Relaxed structures from a DFT study of a free-standing 1.24 nm thick (100) film of CoSi2 (Fm-3m); 9 atomic layers, both faces Si-terminated, with 7.1 Cl atoms/nm² adsorbed in an ordered layer on the top face

They can include metastable forms, forms that only their symmetry keeps from distorting, and reference structures, such as a clean host or a free molecule. Many lattices were held, and may come from another functional.

A film (1 Cl, 4 Co and 10 Si atoms), relaxed in PBEsol:
15
Lattice="3.757 0 0 0 3.757 0 0 0 25.6" pbc="T T F"
Si 3.754 1.744 7.406
Si 1.876 3.622 7.408
Co 1.876 1.743 8.715
Si 3.754 1.74 10.041
Si 1.875 3.621 10.042
Co 3.754 3.619 11.363
Si 3.753 1.741 12.706
Si 1.875 3.624 12.712
Co 1.875 1.745 14.046
Si 3.754 1.754 15.377
Si 1.876 3.616 15.363
Co 3.755 3.629 16.75
Si 3.755 1.786 17.91
Si 1.876 0.178 18.099
Cl 1.875 3.489 20.145

A film (1 Cl, 4 Co and 10 Si atoms), relaxed in r2SCAN:
15
Lattice="3.757 0 0 0 3.757 0 0 0 25.6" pbc="T T F"
Si 0.032 1.827 7.48
Si 1.915 3.705 7.475
Co 1.911 1.827 8.773
Si 0.033 1.827 10.108
Si 1.914 3.705 10.106
Co 0.037 3.705 11.424
Si 0.034 1.827 12.771
Si 1.916 3.705 12.765
Co 1.915 1.827 14.103
Si 0.045 1.827 15.421
Si 1.911 3.705 15.417
Co 0.038 3.705 16.807
Si 1.884 3.705 17.931
Si 3.445 1.827 18.173
Cl 0.145 1.827 20.212
